Relaxed structures: I4/mcm Zr2Ni(101) on P4/nmm ZrSiSe(001)

4 cells of Zr2Ni(101) on 8 of ZrSiSe(001), with [1-1-1] along [110]; the film is strained by +0.2% and −2.9% in the plane and +1.7% along its normal. The learned potential PET-MAD placed the film on the substrate, for up to three pairs of terminations. DFT then relaxed up to 6 Å on each side of the interface, with the rest of the substrate held and the rest of the film rigid, and the same atoms of each slab alone.

The interface (24 Ni, 32 Se, 32 Si and 80 Zr atoms), relaxed in r2SCAN+rVV10:
168
Lattice="3.6095 3.6095 0 -14.4381 14.4381 0 0 0 40.96" pbc="T T F"
Se -1.807 3.612 6.559
Se 1.802 3.612 6.559
Se -5.417 7.221 6.559
Se -1.807 7.221 6.559
Se -9.026 10.831 6.559
Se -5.417 10.831 6.559
Se -12.636 14.44 6.559
Se -9.026 14.44 6.559
Zr -0.002 1.806 7.689
Zr -3.612 5.416 7.689
Zr -0.002 5.416 7.689
Zr -7.221 9.025 7.689
Zr -3.612 9.025 7.689
Zr -10.831 12.635 7.689
Zr -7.221 12.635 7.689
Zr -10.831 16.244 7.689
Si 1.801 1.804 9.833
Si -0.002 3.61 9.833
Si 3.607 3.61 9.833
Si -1.808 5.413 9.833
Si 1.801 5.413 9.833
Si -3.612 7.22 9.833
Si -0.002 7.22 9.833
Si -5.418 9.023 9.833
Si -1.808 9.023 9.833
Si -7.221 10.829 9.833
Si -3.612 10.829 9.833
Si -9.028 12.632 9.833
Si -5.418 12.632 9.833
Si -10.831 14.439 9.833
Si -7.221 14.439 9.833
Si -9.028 16.242 9.833
Zr -1.805 3.61 11.985
Zr 1.805 3.61 11.985
Zr -5.414 7.219 11.985
Zr -1.805 7.219 11.985
Zr -9.024 10.829 11.985
Zr -5.414 10.829 11.985
Zr -12.633 14.438 11.985
Zr -9.024 14.438 11.985
Se 0 1.805 13.019
Se -3.609 5.414 13.019
Se 0 5.414 13.019
Se -7.219 9.024 13.019
Se -3.609 9.024 13.019
Se -10.829 12.633 13.019
Se -7.219 12.633 13.019
Se -10.829 16.243 13.019
Se -1.805 3.61 15.183
Se 1.805 3.61 15.183
Se -5.414 7.219 15.183
Se -1.805 7.219 15.183
Se -9.024 10.829 15.183
Se -5.414 10.829 15.183
Se -12.633 14.438 15.183
Se -9.024 14.438 15.183
Zr 0 1.805 16.216
Zr -3.609 5.414 16.216
Zr 0 5.414 16.216
Zr -7.219 9.024 16.216
Zr -3.609 9.024 16.216
Zr -10.829 12.633 16.216
Zr -7.219 12.633 16.216
Zr -10.829 16.243 16.216
Si 0.002 0.003 18.375
Si -1.801 1.828 18.375
Si 1.812 1.814 18.383
Si -3.611 3.611 18.386
Si 0.012 3.626 18.377
Si -5.42 5.422 18.384
Si -1.807 5.417 18.381
Si -7.21 7.222 18.381
Si -3.626 7.221 18.383
Si -9.023 9.027 18.362
Si -5.416 9.024 18.382
Si -7.223 10.827 18.368
Si -9.038 12.619 18.363
Si -10.857 14.432 18.365
Si -7.236 14.431 18.366
Si -9.042 16.236 18.37
Zr -1.784 3.629 20.504
Zr 1.835 3.664 20.499
Zr -5.439 7.218 20.533
Zr -1.838 7.212 20.494
Zr -9.035 10.811 20.476
Zr -5.411 10.857 20.48
Zr -12.625 14.416 20.495
Zr -9.088 14.415 20.477
Se 0.116 1.845 21.57
Se -3.642 5.377 21.632
Se -7.214 9.062 21.639
Se -10.87 12.529 21.554
Se -7.278 12.676 21.595
Se -0.006 5.443 21.72
Se -3.696 9.063 21.7
Se -10.851 16.259 21.727
Zr -1.508 2.01 23.625
Zr -1.923 8.441 23.597
Zr -6.765 10.996 23.616
Zr -10.876 14.09 23.636
Zr 1.77 2.399 23.928
Ni -4.446 7.288 23.921
Zr -7.763 14.38 23.875
Ni -9.758 16.508 23.887
Ni -0.07 4.423 23.951
Zr -7.236 7.661 23.982
Zr -2.461 5.302 24.103
Ni -8.96 9.879 24.081
Zr -9.158 12.084 25.603
Zr -13.773 14.702 25.611
Zr -0.162 6.653 25.703
Zr -4.826 9.167 25.663
Ni -11.749 12.801 25.818
Ni 1.671 4.515 25.88
Ni -2.778 7.336 25.888
Ni -7.331 9.974 25.966
Zr -5.153 6.043 26.227
Zr -0.639 3.319 26.251
Zr -6.019 12.335 26.263
Zr -10.492 15.143 26.277
Zr 1.99 2.501 27.639
Zr -7.062 7.867 27.645
Zr -7.899 14.294 27.625
Zr -2.519 5.247 27.656
Ni -10.231 12.978 27.949
Ni -0.327 1.202 27.978
Ni -1.237 7.543 28
Ni -5.762 10.211 28.001
Zr -8.34 11.009 28.348
Zr -12.853 13.693 28.337
Zr 0.683 5.561 28.361
Zr -3.858 8.246 28.352
Zr -0.661 3.34 29.711
Zr -5.173 6.047 29.711
Zr -6.075 12.364 29.711
Zr -10.587 15.071 29.711
Ni 1.242 1.389 30.04
Ni -3.27 4.096 30.04
Ni -4.172 10.413 30.04
Ni -8.684 13.12 30.04
Zr 2.539 3.703 30.43
Zr -1.973 6.41 30.43
Zr -6.485 9.118 30.43
Zr -10.997 11.825 30.43
Zr 0.632 5.579 31.788
Zr -3.88 8.286 31.788
Zr -8.392 10.993 31.788
Zr -12.904 13.7 31.788
Ni -1.731 4.282 32.138
Ni -6.243 6.99 32.138
Ni -7.145 13.306 32.138
Ni -11.657 16.014 32.138
Zr 0.22 2.341 32.469
Zr -4.292 5.048 32.469
Zr -5.195 11.364 32.469
Zr -9.707 14.071 32.469
Zr 2.555 3.724 33.803
Zr -1.956 6.431 33.803
Zr -6.468 9.138 33.803
Zr -10.98 11.845 33.803
Ni -0.03 4.58 34.082
Ni -4.542 7.287 34.082
Ni -9.054 9.995 34.082
Ni -9.956 16.311 34.082
Zr -2.265 3.255 34.422
Zr -3.167 9.571 34.422
Zr -7.679 12.279 34.422
Zr -12.191 14.986 34.422

The strained slab of I4/mcm Zr2Ni(101) alone (24 Ni and 48 Zr atoms), relaxed in r2SCAN+rVV10:
72
Lattice="3.6095 3.6095 0 -14.4381 14.4381 0 0 0 24" pbc="T T F"
Zr -1.429 2.049 6.547
Zr -2.331 8.365 6.547
Zr -6.843 11.072 6.547
Zr -11.355 13.78 6.547
Ni -0.005 4.341 6.918
Ni -4.517 7.049 6.917
Ni -9.029 9.755 6.918
Ni -9.932 16.072 6.918
Zr 1.929 2.477 7.202
Zr -2.582 5.185 7.202
Zr -7.095 7.891 7.202
Zr -7.997 14.208 7.202
Zr -0.236 6.576 8.567
Zr -4.748 9.283 8.567
Zr -9.26 11.99 8.567
Zr -13.772 14.698 8.567
Ni 1.713 4.619 8.856
Ni -2.799 7.326 8.856
Ni -7.311 10.033 8.856
Ni -11.823 12.74 8.856
Zr -0.647 3.324 9.22
Zr -5.158 6.031 9.22
Zr -6.061 12.348 9.22
Zr -10.573 15.055 9.22
Zr 1.972 2.535 10.602
Zr -2.54 5.243 10.602
Zr -7.052 7.95 10.602
Zr -7.955 14.266 10.602
Ni -0.362 1.234 10.976
Ni -1.264 7.551 10.976
Ni -5.776 10.258 10.976
Ni -10.288 12.965 10.976
Zr 0.642 5.591 11.314
Zr -3.87 8.299 11.314
Zr -8.382 11.006 11.314
Zr -12.894 13.713 11.314
Zr -0.691 3.353 12.687
Zr -5.203 6.06 12.687
Zr -6.106 12.377 12.687
Zr -10.617 15.084 12.687
Ni 1.212 1.402 13.017
Ni -3.3 4.109 13.017
Ni -4.202 10.426 13.017
Ni -8.714 13.133 13.017
Zr 2.508 3.717 13.407
Zr -2.003 6.424 13.407
Zr -6.515 9.131 13.407
Zr -11.027 11.838 13.407
Zr 0.601 5.592 14.765
Zr -3.911 8.299 14.765
Zr -8.423 11.007 14.765
Zr -12.935 13.714 14.765
Ni -1.761 4.296 15.114
Ni -6.273 7.003 15.114
Ni -7.176 13.32 15.114
Ni -11.688 16.027 15.114
Zr 0.189 2.354 15.446
Zr -4.323 5.061 15.446
Zr -5.225 11.378 15.446
Zr -9.737 14.085 15.446
Zr 2.525 3.737 16.78
Zr -1.987 6.444 16.78
Zr -6.499 9.151 16.78
Zr -11.011 11.858 16.78
Ni -0.061 4.594 17.058
Ni -4.572 7.301 17.058
Ni -9.084 10.008 17.058
Ni -9.987 16.325 17.058
Zr -2.295 3.268 17.398
Zr -3.198 9.585 17.398
Zr -7.709 12.292 17.398
Zr -12.221 14.999 17.398
